Relaxed structures: MgCu2GeSe4

Films of MgCu2GeSe4 with (100) faces were cut to different thicknesses. Each has the bulk's composition, and bare surfaces. Indices refer to the conventional cell of the ordered crystal (I-42m). The in-plane lattice was held at the bulk's, and all atoms relaxed.

MgCu2GeSe4 (I-42m), relaxed in HSE06:
{"group": "I-42m", "cell": {"a": 5.741, "c": 11.116}, "sites": [["Cu", "4d", 0, 0.5, 0.25], ["Ge", "2b", 0, 0, 0.5], ["Mg", "2a", 0, 0, 0], ["Se", "8i", 0.2339, 0.2339, 0.6298]]}

MgCu2GeSe4 (I-42m), relaxed in r2SCAN+D3(BJ):
{"group": "I-42m", "cell": {"a": 5.689, "c": 10.984}, "sites": [["Cu", "4d", 0, 0.5, 0.25], ["Ge", "2b", 0, 0, 0.5], ["Mg", "2a", 0, 0, 0], ["Se", "8i", 0.236, 0.236, 0.6323]]}

The (100) surface of MgCu2GeSe4 (I-42m), 5.7 Å film, relaxed in HSE06:
16
Lattice="11.1162 0 0 0 5.7408 0 0 0 18.5463" pbc="T T F"
Se 9.564 1.733 6.557
Se 1.552 4.008 6.557
Mg 0 0 7.375
Ge 0 2.87 7.936
Cu 8.697 0.395 8.425
Cu 2.42 5.346 8.425
Se 6.723 1.468 9.119
Se 4.393 4.273 9.119
Se 1.165 1.403 9.428
Se 9.951 4.338 9.428
Cu 3.138 2.475 10.121
Cu 7.978 3.266 10.121
Ge 5.558 0 10.61
Mg 5.558 2.87 11.171
Se 4.006 1.138 11.99
Se 7.11 4.603 11.99

The (100) surface of MgCu2GeSe4 (I-42m), 5.7 Å film, relaxed in PBEsol:
16
Lattice="10.9491 0 0 0 5.7041 0 0 0 18.5463" pbc="T T F"
Se 9.356 1.742 6.596
Se 1.593 3.962 6.596
Mg 0 0 7.32
Ge 0 2.852 7.993
Cu 8.613 0.409 8.461
Cu 2.336 5.295 8.461
Se 6.66 1.492 9.058
Se 4.289 4.212 9.058
Se 1.186 1.36 9.488
Se 9.763 4.344 9.488
Cu 3.138 2.443 10.086
Cu 7.811 3.261 10.086
Ge 5.475 0 10.553
Mg 5.475 2.852 11.226
Se 3.882 1.11 11.951
Se 7.068 4.594 11.951

The (100) surface of MgCu2GeSe4 (I-42m), 5.7 Å film, relaxed in r2SCAN:
16
Lattice="11.0604 0 0 0 5.7201 0 0 0 18.5463" pbc="T T F"
Se 9.485 1.728 6.575
Se 1.575 3.992 6.575
Mg 0 0 7.36
Ge 0 2.86 7.957
Cu 8.682 0.397 8.444
Cu 2.378 5.323 8.444
Se 6.725 1.472 9.092
Se 4.336 4.248 9.092
Se 1.195 1.388 9.454
Se 9.866 4.332 9.454
Cu 3.152 2.463 10.103
Cu 7.908 3.257 10.103
Ge 5.53 0 10.59
Mg 5.53 2.86 11.187
Se 3.955 1.132 11.971
Se 7.105 4.588 11.971

The (100) surface of MgCu2GeSe4 (I-42m), 5.7 Å film, relaxed in r2SCAN+D3(BJ):
16
Lattice="10.9832 0 0 0 5.6888 0 0 0 18.5463" pbc="T T F"
Se 9.402 1.725 6.574
Se 1.581 3.964 6.574
Mg 0 0 7.346
Ge 0 2.844 7.957
Cu 8.615 0.388 8.446
Cu 2.368 5.3 8.446
Se 6.665 1.47 9.084
Se 4.319 4.219 9.084
Se 1.173 1.374 9.463
Se 9.81 4.315 9.463
Cu 3.123 2.456 10.1
Cu 7.86 3.233 10.1
Ge 5.492 0 10.589
Mg 5.492 2.844 11.2
Se 3.911 1.119 11.973
Se 7.072 4.569 11.973

The (100) surface of MgCu2GeSe4 (I-42m), 8.6 Å film, relaxed in HSE06:
24
Lattice="11.1162 0 0 0 5.7408 0 0 0 21.3984" pbc="T T F"
Se 9.528 1.818 6.316
Se 1.589 3.923 6.316
Ge 0 2.87 7.632
Cu 9.272 0.162 7.819
Cu 1.844 5.579 7.819
Mg 5.558 2.87 8.536
Se 1.386 1.589 9.212
Se 9.73 4.152 9.212
Se 7.119 1.158 9.277
Se 3.998 4.583 9.277
Mg 0 0 10.699
Ge 5.558 0 10.699
Cu 2.896 2.87 10.699
Cu 8.221 2.87 10.699
Se 3.998 1.158 12.122
Se 7.119 4.583 12.122
Se 9.73 1.589 12.186
Se 1.386 4.152 12.186
Mg 5.558 2.87 12.862
Cu 1.844 0.162 13.579
Cu 9.272 5.579 13.579
Ge 0 2.87 13.766
Se 1.589 1.818 15.082
Se 9.528 3.923 15.082

The (100) surface of MgCu2GeSe4 (I-42m), 8.6 Å film, relaxed in PBEsol:
24
Lattice="10.9491 0 0 0 5.7041 0 0 0 21.3984" pbc="T T F"
Se 9.442 1.695 6.353
Se 1.507 4.009 6.353
Ge 0 2.852 7.682
Cu 9.088 0.207 7.978
Cu 1.861 5.497 7.978
Mg 5.475 2.852 8.926
Se 7.155 1.113 9.231
Se 3.794 4.591 9.231
Se 1.423 1.611 9.265
Se 9.526 4.093 9.265
Mg 0 0 10.699
Ge 5.475 0 10.699
Cu 3.004 2.852 10.699
Cu 7.945 2.852 10.699
Se 9.526 1.611 12.133
Se 1.423 4.093 12.133
Se 3.794 1.113 12.167
Se 7.155 4.591 12.167
Mg 5.475 2.852 12.472
Cu 1.861 0.207 13.42
Cu 9.088 5.497 13.42
Ge 0 2.852 13.716
Se 1.507 1.695 15.045
Se 9.442 4.009 15.045

The (100) surface of MgCu2GeSe4 (I-42m), 8.6 Å film, relaxed in r2SCAN:
24
Lattice="11.0604 0 0 0 5.7201 0 0 0 21.3984" pbc="T T F"
Se 9.526 1.73 6.329
Se 1.534 3.99 6.329
Ge 0 2.86 7.643
Cu 9.126 0.227 7.948
Cu 1.935 5.493 7.948
Mg 5.53 2.86 8.627
Se 7.158 1.155 9.246
Se 1.407 1.587 9.232
Se 9.653 4.133 9.232
Se 3.902 4.565 9.246
Mg 0 0 10.699
Ge 5.53 0 10.699
Cu 2.928 2.86 10.699
Cu 8.133 2.86 10.699
Se 3.902 1.155 12.153
Se 9.653 1.587 12.167
Se 1.407 4.133 12.167
Se 7.158 4.565 12.153
Mg 5.53 2.86 12.771
Cu 1.935 0.227 13.45
Cu 9.126 5.493 13.45
Ge 0 2.86 13.755
Se 1.534 1.73 15.069
Se 9.526 3.99 15.069

The (100) surface of MgCu2GeSe4 (I-42m), 8.6 Å film, relaxed in r2SCAN+D3(BJ):
24
Lattice="10.9832 0 0 0 5.6888 0 0 0 21.3984" pbc="T T F"
Se 9.44 1.728 6.331
Se 1.543 3.961 6.331
Ge 0 2.844 7.645
Cu 9.054 0.228 7.954
Cu 1.929 5.461 7.954
Mg 5.492 2.844 8.579
Se 7.106 1.15 9.247
Se 1.397 1.579 9.236
Se 9.587 4.11 9.236
Se 3.878 4.539 9.247
Mg 0 0 10.699
Ge 5.492 0 10.699
Cu 2.905 2.844 10.699
Cu 8.079 2.844 10.699
Se 3.878 1.15 12.152
Se 9.587 1.579 12.163
Se 1.397 4.11 12.163
Se 7.106 4.539 12.152
Mg 5.492 2.844 12.819
Cu 1.929 0.228 13.444
Cu 9.054 5.461 13.444
Ge 0 2.844 13.754
Se 1.543 1.728 15.067
Se 9.44 3.961 15.067

The (100) surface of MgCu2GeSe4 (I-42m), 11.4 Å film, relaxed in HSE06:
32
Lattice="11.1162 0 0 0 5.7408 0 0 0 24.2505" pbc="T T F"
Se 9.585 1.716 6.267
Se 1.532 4.025 6.267
Ge 0 2.87 7.518
Cu 9.198 0.135 7.83
Cu 1.918 5.606 7.83
Se 7.064 1.103 9.23
Se 1.379 1.649 9.174
Se 9.737 4.092 9.174
Se 4.053 4.638 9.23
Mg 5.558 2.87 10.085
Mg 0 0 10.488
Cu 8.336 2.701 10.55
Cu 2.78 3.04 10.55
Ge 5.558 0 10.699
Se 4.149 1.481 12.009
Se 6.968 4.26 12.009
Se 9.707 1.389 12.242
Se 1.409 4.352 12.242
Ge 0 2.87 13.551
Cu 2.778 0.17 13.7
Cu 8.338 5.571 13.7
Mg 5.558 2.87 13.762
Mg 0 0 14.165
Se 1.505 1.768 15.021
Se 9.611 3.973 15.021
Se 6.938 1.221 15.076
Se 4.179 4.519 15.076
Cu 3.64 2.736 16.421
Cu 7.476 3.005 16.421
Ge 5.558 0 16.732
Se 4.027 1.154 17.984
Se 7.09 4.587 17.984

The (100) surface of MgCu2GeSe4 (I-42m), 11.4 Å film, relaxed in PBEsol:
32
Lattice="10.9491 0 0 0 5.7041 0 0 0 24.2505" pbc="T T F"
Se 9.465 1.611 6.358
Se 1.484 4.093 6.358
Ge 0 2.852 7.609
Cu 9.008 0.196 8.033
Cu 1.941 5.508 8.033
Se 7.035 1.082 9.189
Se 1.405 1.663 9.247
Se 9.544 4.041 9.247
Se 3.914 4.622 9.189
Mg 5.475 2.852 10.026
Mg 0 0 10.538
Cu 8.169 2.644 10.599
Cu 2.78 3.06 10.599
Ge 5.475 0 10.699
Se 4 1.501 12.024
Se 6.949 4.204 12.024
Se 9.474 1.351 12.227
Se 1.475 4.353 12.227
Ge 0 2.852 13.551
Cu 2.694 0.208 13.651
Mg 5.475 2.852 13.713
Cu 8.255 5.496 13.651
Mg 0 0 14.225
Se 6.879 1.189 15.003
Se 4.07 4.515 15.003
Se 1.561 1.77 15.061
Se 9.389 3.934 15.061
Cu 3.533 2.656 16.218
Cu 7.416 3.048 16.218
Ge 5.475 0 16.641
Se 3.991 1.241 17.893
Se 6.958 4.463 17.893

The (100) surface of MgCu2GeSe4 (I-42m), 11.4 Å film, relaxed in r2SCAN:
32
Lattice="11.0604 0 0 0 5.7201 0 0 0 24.2505" pbc="T T F"
Se 9.571 1.634 6.327
Se 1.489 4.086 6.327
Ge 0 2.86 7.568
Cu 9.062 0.203 7.991
Cu 1.998 5.517 7.991
Se 7.069 1.106 9.189
Se 1.395 1.647 9.22
Se 9.665 4.073 9.22
Se 3.991 4.614 9.189
Mg 5.53 2.86 10.073
Mg 0 0 10.529
Cu 8.28 2.662 10.572
Cu 2.78 3.058 10.572
Ge 5.53 0 10.681
Se 4.073 1.501 12.009
Se 6.987 4.219 12.009
Se 9.603 1.359 12.241
Se 1.457 4.361 12.241
Ge 0 2.86 13.569
Cu 2.75 0.198 13.679
Mg 5.53 2.86 13.722
Cu 8.31 5.522 13.679
Mg 0 0 14.177
Se 6.925 1.213 15.031
Se 4.135 4.508 15.031
Se 1.539 1.754 15.062
Se 9.522 3.966 15.062
Cu 3.532 2.657 16.26
Cu 7.529 3.064 16.26
Ge 5.53 0 16.682
Se 4.041 1.226 17.924
Se 7.019 4.494 17.924

The (100) surface of MgCu2GeSe4 (I-42m), 11.4 Å film, relaxed in r2SCAN+D3(BJ):
32
Lattice="10.9832 0 0 0 5.6888 0 0 0 24.2505" pbc="T T F"
Se 9.493 1.625 6.336
Se 1.491 4.063 6.336
Ge 0 2.844 7.579
Cu 8.996 0.199 8.004
Cu 1.987 5.49 8.004
Se 7.019 1.097 9.188
Se 1.385 1.643 9.234
Se 9.598 4.046 9.234
Se 3.964 4.592 9.188
Mg 5.492 2.844 10.078
Mg 0 0 10.537
Cu 8.224 2.637 10.584
Cu 2.759 3.051 10.584
Ge 5.492 0 10.689
Se 4.037 1.496 12.012
Se 6.946 4.193 12.012
Se 9.529 1.348 12.239
Se 1.454 4.34 12.239
Ge 0 2.844 13.562
Cu 2.733 0.207 13.667
Mg 5.492 2.844 13.713
Cu 8.25 5.482 13.667
Mg 0 0 14.172
Se 6.877 1.201 15.016
Se 4.106 4.488 15.016
Se 1.527 1.748 15.063
Se 9.456 3.941 15.063
Cu 3.505 2.645 16.247
Cu 7.478 3.044 16.247
Ge 5.492 0 16.672
Se 4.001 1.219 17.915
Se 6.982 4.47 17.915

The (100) surface of MgCu2GeSe4 (I-42m), 14.3 Å film, relaxed in HSE06:
40
Lattice="11.1162 0 0 0 5.7408 0 0 0 27.1025" pbc="T T F"
Se 9.536 1.794 6.252
Se 1.58 3.947 6.252
Ge 0 2.87 7.523
Cu 9.255 0.148 7.757
Cu 1.862 5.593 7.757
Se 7.087 1.115 9.188
Se 1.352 1.591 9.155
Se 9.764 4.15 9.155
Se 4.029 4.626 9.188
Mg 5.558 2.87 9.992
Cu 8.358 2.741 10.515
Cu 2.758 3 10.515
Mg 0 0 10.61
Ge 5.558 0 10.625
Se 4.131 1.424 11.976
Se 6.986 4.317 11.976
Se 9.672 1.534 12.191
Se 1.444 4.207 12.191
Cu 2.677 0 13.551
Cu 8.439 0 13.551
Ge 0 2.87 13.551
Mg 5.558 2.87 13.551
Se 1.444 1.534 14.911
Se 9.672 4.207 14.911
Se 6.986 1.424 15.127
Se 4.131 4.317 15.127
Mg 0 0 16.493
Ge 5.558 0 16.477
Cu 2.758 2.741 16.587
Cu 8.358 3 16.587
Mg 5.558 2.87 17.111
Se 4.029 1.115 17.915
Se 9.764 1.591 17.947
Se 1.352 4.15 17.947
Se 7.087 4.626 17.915
Cu 1.862 0.148 19.346
Cu 9.255 5.593 19.346
Ge 0 2.87 19.58
Se 1.58 1.794 20.85
Se 9.536 3.947 20.85

The (100) surface of MgCu2GeSe4 (I-42m), 14.3 Å film, relaxed in PBEsol:
40
Lattice="10.9491 0 0 0 5.7041 0 0 0 27.1025" pbc="T T F"
Se 9.41 1.702 6.342
Se 1.539 4.002 6.342
Ge 0 2.852 7.622
Cu 9.06 0.219 7.97
Cu 1.889 5.485 7.97
Se 7.084 1.097 9.181
Se 1.38 1.6 9.237
Se 9.569 4.104 9.237
Se 3.865 4.607 9.181
Mg 5.475 2.852 9.915
Ge 5.475 0 10.646
Cu 8.154 2.731 10.59
Cu 2.795 2.973 10.59
Mg 0 0 10.665
Se 3.993 1.412 12.028
Se 6.956 4.292 12.028
Se 9.47 1.51 12.191
Se 1.479 4.194 12.191
Cu 2.673 0 13.551
Cu 8.276 0 13.551
Ge 0 2.852 13.551
Mg 5.475 2.852 13.551
Se 1.479 1.51 14.911
Se 9.47 4.194 14.911
Se 6.956 1.412 15.075
Se 3.993 4.292 15.075
Mg 0 0 16.437
Ge 5.475 0 16.457
Cu 2.795 2.731 16.513
Cu 8.154 2.973 16.513
Mg 5.475 2.852 17.188
Se 3.865 1.097 17.921
Se 9.569 1.6 17.865
Se 1.38 4.104 17.865
Se 7.084 4.607 17.921
Cu 1.889 0.219 19.132
Cu 9.06 5.485 19.132
Ge 0 2.852 19.48
Se 1.539 1.702 20.761
Se 9.41 4.002 20.761

The (100) surface of MgCu2GeSe4 (I-42m), 14.3 Å film, relaxed in r2SCAN:
40
Lattice="11.0604 0 0 0 5.7201 0 0 0 27.1025" pbc="T T F"
Se 9.526 1.714 6.301
Se 1.535 4.006 6.301
Ge 0 2.86 7.573
Cu 9.109 0.221 7.922
Cu 1.951 5.499 7.922
Se 7.108 1.122 9.166
Se 1.373 1.589 9.201
Se 9.687 4.131 9.201
Se 3.953 4.598 9.166
Mg 5.53 2.86 9.982
Mg 0 0 10.645
Ge 5.53 0 10.616
Cu 8.277 2.732 10.555
Cu 2.783 2.988 10.555
Se 4.067 1.425 12.002
Se 6.994 4.295 12.002
Se 9.594 1.513 12.191
Se 1.466 4.207 12.191
Cu 2.694 0 13.551
Cu 8.366 0 13.551
Ge 0 2.86 13.551
Mg 5.53 2.86 13.551
Se 1.466 1.513 14.911
Se 9.594 4.207 14.911
Se 6.994 1.425 15.1
Se 4.067 4.295 15.1
Mg 0 0 16.458
Ge 5.53 0 16.486
Cu 2.783 2.732 16.547
Cu 8.277 2.988 16.547
Mg 5.53 2.86 17.12
Se 3.953 1.122 17.937
Se 9.687 1.589 17.901
Se 1.373 4.131 17.901
Se 7.108 4.598 17.937
Cu 1.951 0.221 19.181
Cu 9.109 5.499 19.181
Ge 0 2.86 19.529
Se 1.535 1.714 20.801
Se 9.526 4.006 20.801

The (100) surface of MgCu2GeSe4 (I-42m), 14.3 Å film, relaxed in r2SCAN+D3(BJ):
40
Lattice="10.9832 0 0 0 5.6888 0 0 0 27.1025" pbc="T T F"
Se 9.445 1.709 6.318
Se 1.538 3.98 6.318
Ge 0 2.844 7.591
Cu 9.042 0.219 7.942
Cu 1.941 5.47 7.942
Se 7.06 1.112 9.173
Se 1.363 1.583 9.222
Se 9.62 4.105 9.222
Se 3.923 4.576 9.173
Mg 5.492 2.844 9.995
Ge 5.492 0 10.628
Cu 8.217 2.714 10.574
Cu 2.766 2.975 10.574
Mg 0 0 10.659
Se 4.033 1.416 12.014
Se 6.951 4.273 12.014
Se 9.526 1.502 12.198
Se 1.457 4.187 12.198
Cu 2.688 0 13.551
Cu 8.295 0 13.551
Ge 0 2.844 13.551
Mg 5.492 2.844 13.551
Se 1.457 1.502 14.905
Se 9.526 4.187 14.905
Se 6.951 1.416 15.088
Se 4.033 4.273 15.088
Mg 0 0 16.443
Ge 5.492 0 16.474
Cu 2.766 2.714 16.529
Cu 8.217 2.975 16.529
Mg 5.492 2.844 17.108
Se 3.923 1.112 17.93
Se 9.62 1.583 17.88
Se 1.363 4.105 17.88
Se 7.06 4.576 17.93
Cu 1.941 0.219 19.161
Cu 9.042 5.47 19.161
Ge 0 2.844 19.511
Se 1.538 1.709 20.784
Se 9.445 3.98 20.784
